Relaxed structures from a DFT study of these cases:
- an O vacancy with added 2 H near the interface of amorphous Al2O3 on bixbyite In2O3(001)
- an O vacancy near the interface of amorphous Al2O3 on bixbyite In2O3(001)

They can include metastable forms and reference structures, such as a clean host or a free molecule. Learned potentials proposed many of the starting structures, and made any amorphous part.

A periodic cell (Al44H2In48O137, charge +4), relaxed in r2SCAN:
231
Lattice="10.1571 0 0 0 10.1571 0 0 0 26.5713" pbc="T T T"
O 6.463 3.982 0.116
O 2.006 4.49 0.314
O 3.875 9.427 0.341
In 2.672 7.745 0.966
In 7.873 2.673 1.126
In 0.096 4.928 1.102
In 0.216 9.818 1.082
In 5.351 5.413 1.245
In 7.63 7.724 1.157
In 5.281 0.523 1.264
In 2.695 2.734 1.278
O 9.305 1.224 2.097
O 1.194 6.417 2.137
O 6.317 9.057 2.134
O 4.209 4.002 2.229
O 4.01 6.761 2.324
O 1.715 9.139 2.418
O 8.731 4.112 2.486
O 6.792 6.31 2.515
O 9.077 8.64 2.475
O 3.661 1.295 2.56
O 6.498 1.709 2.629
O 1.355 3.609 2.695
In 7.817 0.097 3.327
In 2.659 5.217 3.307
In 9.96 2.646 3.691
In 0.471 7.73 3.652
In 5.508 7.73 3.663
In 4.917 2.647 3.763
In 2.652 0.119 3.998
In 7.774 5.191 4.06
O 1.331 1.663 4.833
O 9.091 6.78 4.819
O 3.994 8.69 4.768
O 8.72 1.238 4.889
O 6.428 3.644 4.862
O 3.647 4.111 4.912
O 1.72 6.318 4.881
O 6.777 9.167 4.869
O 6.303 6.406 5.241
O 1.231 9.072 5.22
O 4.094 1.307 5.29
O 9.178 3.997 5.278
In 0.129 0.454 6.21
In 2.67 2.672 6.202
In 7.752 2.661 6.238
In 5.202 4.867 6.234
In 0.138 5.554 6.202
In 2.653 7.744 6.198
In 7.735 7.748 6.201
In 5.217 9.936 6.2
O 6.307 1.327 7.249
O 1.241 4.014 7.192
O 4.088 6.41 7.213
O 9.155 9.092 7.203
O 1.688 1.256 7.574
O 6.765 4.09 7.62
O 8.699 6.325 7.596
O 3.629 9.169 7.551
O 9.07 1.691 7.669
O 3.998 3.631 7.692
O 1.314 6.782 7.651
O 6.401 8.708 7.652
In 7.721 0.136 8.404
In 2.658 5.213 8.379
In 0.458 2.682 8.709
In 9.909 7.743 8.734
In 4.843 7.766 8.724
In 5.551 2.686 8.788
In 2.659 0.136 9.061
In 7.735 5.217 9.117
O 1.284 8.73 9.849
O 4.013 1.698 9.939
O 9.088 3.628 9.908
O 6.362 6.819 9.942
O 1.681 4.123 9.954
O 3.596 6.34 9.972
O 8.658 9.185 9.97
O 6.773 1.234 10.062
O 1.22 1.343 10.319
O 4.08 9.107 10.335
O 6.354 4.046 10.421
O 9.114 6.418 10.416
In 2.627 2.675 11.232
In 2.633 7.766 11.224
In 0.078 9.984 11.218
In 5.174 0.47 11.319
In 7.786 2.666 11.313
In 0.131 4.847 11.252
In 5.159 5.613 11.271
In 7.661 7.798 11.293
O 4.044 4.079 12.177
O 9.22 1.354 12.41
O 1.187 6.371 12.357
O 6.243 9.142 12.44
O 1.624 9.131 12.539
O 1.361 3.608 12.711
O 8.835 4.053 12.724
O 9.023 8.737 12.659
O 3.592 1.264 12.753
O 6.582 6.385 12.814
O 3.924 6.914 12.771
O 6.456 1.851 12.876
In 7.768 0.129 13.429
In 2.629 5.235 13.44
In 4.734 2.762 13.681
In 0.36 7.717 13.711
In 10.131 2.71 13.983
In 7.768 5.239 13.977
In 5.348 7.806 14.037
In 2.521 10.11 14.096
O 8.873 6.774 14.764
O 3.571 4.01 14.886
O 4.334 9.574 14.989
O 1.272 1.331 15.065
O 7.129 8.813 15.09
O 8.748 1.055 15.198
O 2.406 6.372 15.297
O 1.007 8.933 15.257
O 8.25 3.832 15.48
O 5.8 2.112 15.583
O 5.306 6.209 15.715
H 6.732 9.349 15.824
Al 7.625 2.219 15.897
O 0.667 3.641 15.92
Al 0.087 0.138 16.065
Al 3.718 5.306 16.117
Al 8.356 7.809 16.09
H 5.422 2.875 16.166
Al 4.706 0.565 16.269
Al 1.747 2.302 16.643
Al 9.601 4.675 16.739
O 3.504 1.692 16.785
Al 1.645 6.935 16.821
O 10.126 6.356 16.962
O 9.212 9.072 16.951
O 4.924 4.099 17.151
Al 6.034 5.548 17.209
O 6.004 10.043 17.215
O 7.202 7.438 17.384
O 0.679 1.065 17.5
O 7.504 2.072 17.613
O 7.728 5.023 17.636
O 2.958 5.972 17.683
O 1.473 8.323 17.979
O 2.214 3.128 18.24
Al 4.028 2.989 18.334
Al 5.926 8.464 18.273
O 9.675 3.893 18.398
Al 9.929 8.43 18.462
O 4.254 8.538 18.539
Al 7.981 3.441 18.599
Al 6.61 0.859 18.693
O 5.81 6.275 18.833
Al 7.692 6.4 18.901
O 4.954 1.623 19.237
Al 2.711 8.744 19.209
Al 0.834 0.858 19.281
Al 0.987 3.721 19.357
O 6.93 9.367 19.443
Al 3.202 5.913 19.479
O 9.149 7.225 19.475
O 6.671 3.745 19.646
O 9.799 9.744 19.645
O 2.47 0.294 19.693
O 4.106 4.269 19.707
O 7.715 1.453 20.058
O 1.665 5.098 20.139
O 0.36 2.286 20.229
O 2.408 7.396 20.303
Al 5.813 5.213 20.394
Al 3.991 0.915 20.725
O 7.448 5.941 20.676
Al 8.254 9.902 20.682
Al 6.54 2.55 20.982
O 4.42 6.239 21.043
Al 8.749 6.956 21.25
Al 3.829 4.003 21.513
O 3.177 2.335 21.579
O 5.604 1.208 21.727
Al 9.362 2.295 21.657
Al 1.687 6.149 21.673
O 3.773 9.497 21.731
O 5.574 3.979 21.838
O 7.913 8.43 21.802
Al 3.997 7.688 22.05
O 9.16 0.578 22.058
O 7.846 3.061 22.065
O 10.064 6.121 22.053
O 2.54 4.618 22.526
O 0.209 3.402 22.58
O 2.453 7.303 22.836
O 1.485 0.951 22.946
Al 1.872 2.808 22.862
Al 2.941 10.129 23.172
Al 6.93 4.004 23.301
Al 0.011 0.06 23.433
O 5.229 7.715 23.376
Al 6.932 8.307 23.354
Al 5.712 1.098 23.494
Al 9.982 4.938 23.465
O 0.136 8.542 23.925
O 6.187 5.417 24.033
O 6.906 10.001 24.003
O 4.094 0.911 24.11
O 6.172 2.637 24.205
O 8.436 4.634 24.181
O 7.988 7.362 24.374
O 0.928 5.827 24.547
Al 1.798 7.667 24.54
O 1.723 3.137 24.625
O 2.526 9.31 24.624
O 9.496 1.054 24.791
Al 4.851 6.31 24.822
O 4.163 4.526 25.207
Al 2.382 4.86 25.226
Al 7.495 5.825 25.244
Al 7.936 0.345 25.405
O 3.169 6.745 25.426
Al 9.47 7.777 25.392
Al 0.497 2.242 25.59
Al 5.245 3.179 25.64
Al 3.218 0.425 25.754
O 6.039 6.675 26.22
O 0.909 8.045 26.297
O 8.625 9.132 26.306
O 4.197 1.95 26.449
O 1.591 1.13 26.529
O 6.926 1.165 26.519
O 8.805 6.338 26.512
O 9.604 3.223 26.554

A periodic cell (Al44H2In48O137), relaxed in r2SCAN:
231
Lattice="10.1571 0 0 0 10.1571 0 0 0 26.5713" pbc="T T T"
O 6.514 4.071 0.08
O 1.967 4.507 0.267
O 3.89 9.48 0.319
In 2.683 7.784 0.954
In 7.881 2.712 1.107
In 0.094 4.965 1.092
In 7.613 7.767 1.145
In 0.215 9.845 1.064
In 5.294 0.58 1.239
In 2.712 2.788 1.244
In 5.359 5.448 1.259
O 9.315 1.259 2.067
O 1.21 6.455 2.118
O 6.314 9.109 2.115
O 4.215 4.036 2.207
O 4.014 6.801 2.32
O 9.083 8.675 2.449
O 1.728 9.18 2.387
O 3.669 1.341 2.526
O 8.739 4.148 2.462
O 6.803 6.351 2.509
O 6.51 1.758 2.598
O 1.368 3.651 2.668
In 7.828 0.137 3.315
In 2.666 5.257 3.309
In 0.483 7.769 3.64
In 9.978 2.683 3.676
In 5.52 7.772 3.663
In 4.925 2.685 3.755
In 2.666 0.162 3.98
In 7.793 5.234 4.052
O 3.999 8.735 4.738
O 1.351 1.707 4.808
O 6.447 3.688 4.812
O 9.105 6.819 4.781
O 6.791 9.204 4.834
O 8.744 1.278 4.854
O 3.66 4.146 4.886
O 1.728 6.363 4.862
O 9.208 4.037 5.24
O 6.319 6.448 5.219
O 1.246 9.116 5.187
O 4.102 1.345 5.257
In 0.154 0.498 6.209
In 2.684 2.71 6.205
In 7.776 2.705 6.218
In 5.22 4.909 6.225
In 0.157 5.59 6.203
In 2.668 7.786 6.197
In 7.758 7.789 6.191
In 5.229 9.978 6.19
O 6.332 1.372 7.178
O 1.259 4.049 7.187
O 4.094 6.447 7.176
O 9.185 9.125 7.17
O 8.733 6.364 7.539
O 3.642 9.215 7.527
O 1.714 1.286 7.562
O 9.105 1.736 7.633
O 6.793 4.13 7.551
O 1.339 6.822 7.633
O 6.416 8.759 7.602
O 4.017 3.667 7.658
In 7.749 0.174 8.379
In 2.674 5.242 8.4
In 0.492 2.706 8.737
In 4.865 7.801 8.708
In 9.946 7.781 8.736
In 5.563 2.705 8.754
In 2.681 0.17 9.079
In 7.764 5.258 9.07
O 6.404 6.839 9.818
O 4.018 1.731 9.924
O 9.114 3.674 9.882
O 3.626 6.375 9.942
O 1.32 8.766 9.868
O 8.707 9.227 9.933
O 6.785 1.261 9.964
O 1.712 4.135 9.976
O 1.243 1.369 10.341
O 6.37 4.065 10.305
O 9.17 6.451 10.35
O 4.107 9.139 10.317
In 7.784 2.706 11.247
In 5.205 5.598 11.211
In 2.669 7.803 11.24
In 7.698 7.835 11.233
In 5.196 0.525 11.308
In 2.669 2.686 11.298
In 0.139 4.882 11.273
In 0.105 9.999 11.258
O 4.13 4.032 12.173
O 1.247 6.399 12.312
O 9.191 1.372 12.371
O 6.265 9.17 12.375
O 6.709 6.441 12.558
O 1.657 9.163 12.632
O 6.44 1.872 12.675
O 8.779 4.079 12.726
O 3.978 6.887 12.702
O 9.048 8.784 12.666
O 3.615 1.27 12.832
O 1.361 3.629 12.771
In 7.7 0.178 13.438
In 2.737 5.251 13.374
In 0.391 7.716 13.703
In 4.853 2.698 13.813
In 10.07 2.624 13.887
In 5.455 7.754 13.893
In 7.727 5.316 13.969
In 2.581 10.138 14.21
O 8.938 6.805 14.743
O 3.778 4.167 14.835
O 7.13 8.814 15.039
O 4.308 9.236 14.987
O 1.142 1.298 15.105
O 8.748 0.905 15.225
O 6.111 6.047 15.204
O 6.042 1.382 15.254
H 6.569 3.597 15.326
O 2.161 6.235 15.257
O 1.083 8.777 15.447
O 8.946 3.549 15.572
Al 7.6 2.148 15.827
H 6.728 9.339 15.756
Al 8.241 7.778 16.034
Al 0.027 0.053 16.1
Al 4.832 0.37 16.101
O 1.429 3.802 16.302
Al 2.951 4.861 16.275
O 3.462 1.378 16.394
Al 6.004 4.766 16.37
Al 1.882 2.065 16.721
Al 9.985 4.546 16.712
Al 1.508 7.146 16.673
O 10.055 6.312 17.03
O 9.171 8.96 16.987
O 4.584 4.135 17.161
O 7.11 7.481 17.345
O 7.471 4.813 17.446
O 0.65 0.993 17.543
O 5.707 9.854 17.461
O 7.358 2.029 17.574
O 2.666 5.984 17.68
O 1.379 8.339 18.061
O 2.366 2.819 18.44
O 9.706 3.869 18.389
Al 4.114 3.147 18.544
Al 7.968 3.388 18.522
Al 7.652 6.258 18.465
Al 5.875 8.235 18.541
Al 9.814 8.229 18.516
Al 6.519 0.788 18.687
O 4.14 7.946 18.849
Al 0.782 0.726 19.307
O 4.97 1.738 19.318
Al 2.616 8.661 19.297
Al 1.057 3.606 19.388
Al 3.239 6.106 19.405
O 6.239 6.575 19.408
O 8.938 6.96 19.501
O 6.821 9.381 19.568
O 2.471 0.221 19.714
O 4.226 4.496 19.684
O 9.729 9.595 19.679
O 6.871 3.904 19.75
O 7.687 1.454 20.021
O 0.318 2.189 20.218
O 1.808 4.931 20.236
O 2.162 7.336 20.347
Al 5.93 5.333 20.631
Al 8.191 9.862 20.703
Al 3.952 0.976 20.763
Al 6.505 2.568 20.953
O 4.318 6.245 21.21
Al 8.572 6.797 21.32
O 3.116 2.448 21.5
Al 3.736 4.197 21.457
Al 9.306 2.274 21.634
O 5.558 1.214 21.723
O 7.32 5.673 21.739
Al 1.665 6.163 21.679
O 5.469 3.934 21.818
O 7.874 8.386 21.809
O 3.748 9.495 21.757
O 9.143 0.548 22.049
O 10.056 6.123 22.038
O 7.789 2.962 22.106
Al 3.988 7.708 22.181
O 0.175 3.405 22.535
O 2.512 4.661 22.66
Al 1.852 2.849 22.828
O 1.486 0.966 22.91
O 2.413 7.345 22.881
Al 6.952 4.237 23.11
Al 2.933 10.149 23.189
Al 0.011 0.071 23.415
Al 9.959 4.957 23.442
Al 6.931 8.299 23.371
Al 5.732 1.186 23.484
O 5.212 7.751 23.481
O 0.108 8.562 23.937
O 6.903 10.03 23.984
O 4.102 0.934 24.096
O 6.173 2.736 24.151
O 8.431 4.666 24.186
O 6.128 5.41 24.154
O 7.953 7.365 24.429
O 1.696 3.14 24.599
O 0.884 5.857 24.561
Al 1.762 7.711 24.564
O 2.489 9.367 24.647
O 9.509 1.069 24.777
Al 4.834 6.365 24.891
Al 2.346 4.872 25.173
O 4.122 4.589 25.278
Al 7.476 5.785 25.294
Al 7.937 0.374 25.377
Al 9.443 7.78 25.396
O 3.144 6.815 25.453
Al 0.491 2.263 25.582
Al 5.285 3.28 25.575
Al 3.235 0.49 25.744
O 6.022 6.747 26.277
O 0.883 8.073 26.3
O 8.613 9.163 26.292
O 4.233 2.02 26.413
O 1.608 1.176 26.52
O 6.942 1.21 26.492
O 9.6 3.247 26.536
O 8.798 6.351 26.538

A periodic cell (Al44H2In48O137), relaxed in r2SCAN:
231
Lattice="10.1571 0 0 0 10.1571 0 0 0 26.5713" pbc="T T T"
O 6.506 4.064 0.081
O 1.96 4.511 0.265
O 3.886 9.472 0.332
In 2.675 7.776 0.955
In 7.877 2.706 1.104
In 0.088 4.963 1.091
In 7.612 7.761 1.145
In 0.212 9.838 1.064
In 5.292 0.576 1.243
In 2.708 2.79 1.244
In 5.358 5.444 1.263
O 9.313 1.254 2.066
O 1.205 6.45 2.124
O 6.315 9.105 2.118
O 4.211 4.034 2.209
O 4.012 6.798 2.322
O 1.725 9.178 2.39
O 3.668 1.341 2.529
O 8.735 4.143 2.463
O 6.802 6.347 2.512
O 9.081 8.67 2.453
O 6.509 1.755 2.599
O 1.366 3.651 2.668
In 7.828 0.134 3.315
In 2.663 5.257 3.311
In 0.484 7.77 3.645
In 9.977 2.682 3.674
In 5.52 7.771 3.664
In 4.926 2.685 3.756
In 2.667 0.162 3.981
In 7.797 5.234 4.054
O 4.002 8.737 4.739
O 1.354 1.711 4.808
O 6.449 3.689 4.815
O 9.108 6.819 4.785
O 6.791 9.204 4.84
O 8.744 1.279 4.851
O 3.663 4.15 4.887
O 1.733 6.365 4.867
O 9.214 4.039 5.244
O 6.322 6.449 5.22
O 1.251 9.118 5.19
O 4.104 1.347 5.261
In 0.157 0.503 6.205
In 2.688 2.716 6.206
In 7.779 2.706 6.216
In 5.223 4.914 6.225
In 0.163 5.594 6.208
In 2.676 7.789 6.2
In 7.759 7.79 6.194
In 5.232 9.979 6.196
O 6.336 1.374 7.18
O 1.271 4.06 7.196
O 4.107 6.454 7.187
O 9.188 9.131 7.162
O 8.739 6.371 7.542
O 3.65 9.217 7.528
O 1.717 1.293 7.56
O 9.111 1.74 7.627
O 6.799 4.137 7.553
O 1.35 6.828 7.637
O 6.422 8.757 7.617
O 4.023 3.675 7.657
In 7.758 0.18 8.381
In 2.69 5.254 8.413
In 0.494 2.718 8.731
In 4.874 7.8 8.728
In 9.96 7.8 8.729
In 5.572 2.723 8.752
In 2.684 0.18 9.072
In 7.78 5.256 9.072
O 4.019 1.759 9.923
O 9.129 3.689 9.867
O 6.421 6.829 9.854
O 1.332 8.777 9.873
O 8.726 9.238 9.927
O 6.803 1.296 9.954
O 1.724 4.148 9.989
O 3.646 6.376 9.966
O 1.248 1.389 10.335
O 6.372 4.071 10.323
O 9.203 6.461 10.336
O 4.096 9.154 10.303
In 7.74 7.809 11.232
In 5.208 0.543 11.259
In 2.658 2.7 11.309
In 7.805 2.727 11.255
In 0.176 4.915 11.273
In 5.249 5.611 11.261
In 2.675 7.822 11.257
In 0.127 10.018 11.257
O 4.126 4.049 12.215
O 6.3 9.171 12.212
O 9.212 1.394 12.388
O 1.259 6.431 12.372
O 8.8 4.133 12.642
O 9.085 8.781 12.631
O 6.463 1.85 12.692
O 6.777 6.414 12.69
O 4.033 6.902 12.686
O 1.673 9.203 12.651
O 3.598 1.27 12.817
O 1.436 3.67 12.837
In 7.723 0.147 13.381
In 2.794 5.299 13.418
In 4.844 2.68 13.75
In 0.406 7.783 13.747
In 5.497 7.891 13.806
In 10.04 2.726 13.896
In 8.007 5.412 14.075
In 2.546 0.055 14.264
O 4.198 4.37 14.924
O 8.928 7.053 14.91
O 6.966 9.01 14.894
O 4.184 9.101 14.992
O 1.059 1.382 15.114
O 8.694 1.046 15.246
O 5.761 1.394 15.279
H 6.814 3.505 15.284
O 2.228 6.222 15.278
O 9.231 4.109 15.36
O 6.037 6.137 15.388
O 1.117 8.853 15.469
Al 7.302 1.874 15.873
Al 8.056 8.192 15.95
Al 0.019 0.143 16.125
Al 4.764 0.185 16.111
H 6.343 6.723 16.139
Al 5.814 4.547 16.18
O 3.328 1.168 16.329
O 1.605 3.837 16.344
Al 3.073 4.893 16.333
Al 0.045 4.734 16.696
Al 1.681 7.27 16.667
Al 1.891 2.067 16.761
O 9.147 9.071 16.997
O 4.551 3.959 17.22
O 0.126 6.454 17.171
O 7.021 7.542 17.248
O 7.325 4.811 17.336
O 0.615 1.053 17.565
O 7.314 2.003 17.604
O 5.604 9.87 17.562
O 2.86 6.085 17.668
O 1.462 8.458 18.037
O 9.709 3.925 18.282
Al 7.563 6.261 18.342
Al 7.945 3.469 18.391
Al 9.879 8.113 18.407
O 2.355 2.774 18.492
Al 5.823 8.262 18.577
Al 4.081 3.116 18.657
Al 6.49 0.762 18.759
O 4.124 8.001 18.978
Al 0.738 0.704 19.312
O 6.174 6.546 19.323
O 4.962 1.731 19.392
Al 1.016 3.604 19.373
Al 3.295 6.172 19.437
O 8.858 6.922 19.407
Al 2.588 8.711 19.372
O 6.837 9.33 19.574
O 9.746 9.506 19.647
O 6.901 3.87 19.718
O 4.229 4.51 19.714
O 2.432 0.261 19.785
O 7.663 1.38 20.072
O 0.246 2.196 20.179
O 1.788 4.927 20.208
O 2.1 7.333 20.332
Al 5.929 5.302 20.582
Al 8.226 9.81 20.684
Al 3.929 0.977 20.813
Al 6.502 2.54 20.947
O 4.306 6.264 21.204
Al 8.554 6.771 21.246
O 3.108 2.465 21.523
Al 3.734 4.209 21.482
Al 9.278 2.256 21.618
O 7.298 5.667 21.696
Al 1.64 6.159 21.657
O 5.535 1.21 21.756
O 5.471 3.929 21.804
O 7.888 8.354 21.799
O 3.731 9.486 21.777
O 9.172 0.522 22.031
O 10.03 6.111 22.004
O 7.772 2.946 22.111
Al 3.986 7.708 22.202
O 0.157 3.391 22.52
O 2.488 4.674 22.655
Al 1.832 2.849 22.828
O 1.492 0.966 22.93
O 2.399 7.341 22.872
Al 6.936 4.229 23.098
Al 2.929 10.14 23.215
Al 0.013 0.064 23.415
Al 9.943 4.954 23.419
Al 6.943 8.283 23.359
Al 5.734 1.173 23.504
O 5.216 7.748 23.488
O 0.105 8.556 23.944
O 6.913 10.016 23.981
O 4.106 0.911 24.122
O 6.12 5.406 24.144
O 6.162 2.732 24.156
O 8.418 4.662 24.17
O 7.95 7.355 24.434
O 0.862 5.858 24.55
O 1.681 3.147 24.597
Al 1.75 7.7 24.557
O 2.48 9.354 24.666
O 9.506 1.062 24.777
Al 4.829 6.357 24.892
Al 2.334 4.875 25.167
O 4.112 4.581 25.271
Al 7.47 5.775 25.287
Al 7.938 0.36 25.378
O 3.133 6.803 25.444
Al 9.441 7.765 25.397
Al 0.484 2.26 25.579
Al 5.275 3.275 25.577
Al 3.23 0.48 25.759
O 6.015 6.737 26.276
O 0.877 8.058 26.308
O 8.614 9.151 26.296
O 4.228 2.017 26.423
O 1.603 1.175 26.521
O 6.941 1.197 26.492
O 9.595 3.243 26.536
O 8.79 6.338 26.54

A periodic cell (Al44H2In48O137, charge +3, net moment 1 μB), relaxed in r2SCAN:
231
Lattice="10.1571 0 0 0 10.1571 0 0 0 26.5713" pbc="T T T"
O 6.452 3.99 0.114
O 1.99 4.486 0.306
O 3.866 9.431 0.345
In 2.662 7.747 0.968
In 7.866 2.678 1.128
In 0.088 4.932 1.105
In 0.209 9.819 1.082
In 5.344 5.421 1.249
In 7.625 7.728 1.163
In 5.275 0.527 1.267
In 2.688 2.74 1.282
O 9.302 1.228 2.096
O 1.192 6.419 2.139
O 6.312 9.061 2.136
O 4.204 4.007 2.229
O 4.006 6.768 2.329
O 1.713 9.146 2.42
O 8.727 4.114 2.487
O 6.789 6.312 2.517
O 9.076 8.643 2.476
O 3.659 1.301 2.563
O 6.495 1.713 2.63
O 1.352 3.616 2.697
In 7.818 0.102 3.333
In 2.658 5.222 3.318
In 9.963 2.649 3.7
In 0.475 7.736 3.66
In 5.512 7.735 3.674
In 4.918 2.654 3.77
In 2.656 0.124 4.007
In 7.779 5.197 4.068
O 1.34 1.671 4.839
O 9.097 6.785 4.816
O 3.999 8.698 4.771
O 8.729 1.241 4.889
O 6.436 3.648 4.859
O 3.654 4.115 4.914
O 1.724 6.328 4.884
O 6.784 9.169 4.867
O 6.312 6.411 5.244
O 1.239 9.079 5.224
O 4.102 1.312 5.292
O 9.187 4.003 5.277
In 0.142 0.461 6.226
In 2.683 2.677 6.219
In 7.763 2.666 6.247
In 5.213 4.871 6.246
In 0.147 5.559 6.216
In 2.663 7.75 6.213
In 7.749 7.753 6.213
In 5.229 9.947 6.212
O 6.324 1.335 7.247
O 1.257 4.02 7.195
O 4.097 6.417 7.208
O 9.172 9.094 7.211
O 1.71 1.256 7.584
O 6.782 4.096 7.611
O 8.717 6.329 7.585
O 6.413 8.724 7.644
O 3.641 9.177 7.557
O 9.094 1.695 7.665
O 4.017 3.637 7.696
O 1.327 6.788 7.657
In 7.74 0.14 8.421
In 2.673 5.218 8.402
In 0.483 2.681 8.728
In 4.86 7.777 8.732
In 5.574 2.694 8.808
In 9.927 7.745 8.757
In 2.687 0.143 9.087
In 7.756 5.216 9.118
O 4.037 1.7 9.945
O 9.105 3.62 9.899
O 6.397 6.824 9.891
O 1.311 8.734 9.872
O 6.801 1.247 10.048
O 1.695 4.116 9.958
O 3.621 6.364 9.963
O 8.684 9.186 9.982
O 1.247 1.336 10.336
O 6.382 4.046 10.417
O 9.142 6.411 10.392
O 4.107 9.126 10.353
In 2.663 7.776 11.249
In 2.655 2.672 11.258
In 7.826 2.659 11.33
In 0.13 4.836 11.272
In 5.2 5.644 11.263
In 7.689 7.78 11.308
In 0.109 9.975 11.255
In 5.212 0.494 11.355
O 4.045 4.113 12.108
O 1.219 6.372 12.305
O 9.26 1.337 12.441
O 6.277 9.146 12.435
O 1.646 9.122 12.604
O 1.367 3.597 12.716
O 8.845 4.045 12.726
O 6.625 6.449 12.726
O 9.08 8.716 12.667
O 3.673 1.349 12.794
O 6.502 1.787 12.84
O 3.947 6.927 12.775
In 2.652 5.227 13.398
In 7.806 0.083 13.452
In 4.911 2.923 13.646
In 0.363 7.631 13.728
In 10.143 2.714 14.006
In 7.565 5.074 13.984
In 5.404 7.79 14.035
In 2.605 10.146 14.073
O 8.829 6.625 14.678
O 3.61 4.045 14.849
O 4.378 9.578 14.988
O 1.262 1.23 15.078
O 7.208 8.713 15.081
O 8.77 0.954 15.227
O 2.305 6.346 15.226
O 1.059 8.747 15.389
O 8.471 3.699 15.536
O 5.874 2.092 15.607
O 5.176 6.316 15.759
H 6.843 9.249 15.819
Al 7.708 2.15 15.947
O 0.847 3.643 15.914
Al 0.105 0.052 16.085
Al 3.625 5.338 16.097
Al 8.47 7.623 16.112
Al 4.767 0.59 16.24
H 5.483 2.863 16.15
Al 1.782 2.248 16.65
Al 9.714 4.656 16.639
Al 1.566 7.133 16.668
O 3.538 1.687 16.782
O 10.036 6.424 16.864
O 9.194 9.021 16.961
O 4.87 4.139 17.149
Al 5.956 5.601 17.187
O 6.016 10.052 17.235
O 7.186 7.432 17.372
O 0.677 1.035 17.502
O 7.639 5.043 17.593
O 2.844 6.044 17.629
O 7.544 2.05 17.666
O 1.429 8.357 18.023
Al 4.026 2.994 18.32
O 2.208 3.075 18.271
O 9.672 3.962 18.336
Al 5.912 8.473 18.252
Al 7.958 3.524 18.518
Al 9.889 8.451 18.497
O 4.241 8.567 18.555
Al 6.614 0.849 18.719
O 5.755 6.304 18.834
Al 7.645 6.41 18.876
Al 2.694 8.76 19.216
Al 0.811 0.864 19.285
O 4.954 1.644 19.261
Al 0.958 3.727 19.326
Al 3.143 5.925 19.412
O 9.121 7.211 19.47
O 6.922 9.339 19.452
O 6.682 3.743 19.636
O 2.445 0.306 19.718
O 4.084 4.295 19.679
O 9.772 9.756 19.677
O 7.674 1.408 20.125
O 1.637 5.101 20.123
O 0.296 2.305 20.196
O 2.406 7.399 20.309
Al 5.778 5.211 20.367
Al 3.964 0.936 20.731
O 7.407 5.947 20.66
Al 8.224 9.89 20.708
Al 6.504 2.548 20.97
O 4.382 6.204 21.077
Al 8.716 6.942 21.237
Al 3.794 4.059 21.495
Al 9.309 2.289 21.633
O 3.147 2.372 21.567
O 5.56 1.218 21.745
Al 1.666 6.157 21.657
O 3.755 9.499 21.737
O 5.543 3.977 21.82
O 7.895 8.417 21.818
O 10.039 6.12 22.044
Al 3.967 7.682 22.039
O 9.145 0.575 22.078
O 7.807 3.063 22.067
O 2.493 4.634 22.527
O 0.173 3.387 22.567
Al 1.845 2.814 22.844
O 2.421 7.313 22.835
O 1.48 0.951 22.948
Al 2.93 10.122 23.179
Al 6.897 4.01 23.287
Al 0.004 0.066 23.438
O 5.2 7.718 23.38
Al 6.907 8.305 23.36
Al 5.692 1.105 23.5
Al 9.963 4.931 23.451
O 0.117 8.546 23.934
O 6.164 5.421 24.03
O 6.886 10.002 24.009
O 4.079 0.906 24.124
O 6.151 2.645 24.209
O 8.413 4.64 24.171
O 7.963 7.366 24.387
O 0.897 5.829 24.549
Al 1.775 7.669 24.538
O 1.699 3.143 24.612
O 2.504 9.312 24.635
O 9.488 1.053 24.804
Al 4.829 6.316 24.817
O 4.141 4.529 25.202
Al 2.358 4.861 25.215
Al 7.475 5.822 25.243
Al 7.923 0.345 25.406
O 3.146 6.747 25.424
Al 9.452 7.774 25.395
Al 0.486 2.248 25.59
Al 5.228 3.189 25.64
Al 3.206 0.428 25.758
O 6.017 6.676 26.219
O 0.891 8.045 26.306
O 8.61 9.131 26.31
O 1.584 1.139 26.532
O 6.919 1.169 26.523
O 4.188 1.957 26.454
O 8.787 6.336 26.516
O 9.591 3.23 26.552
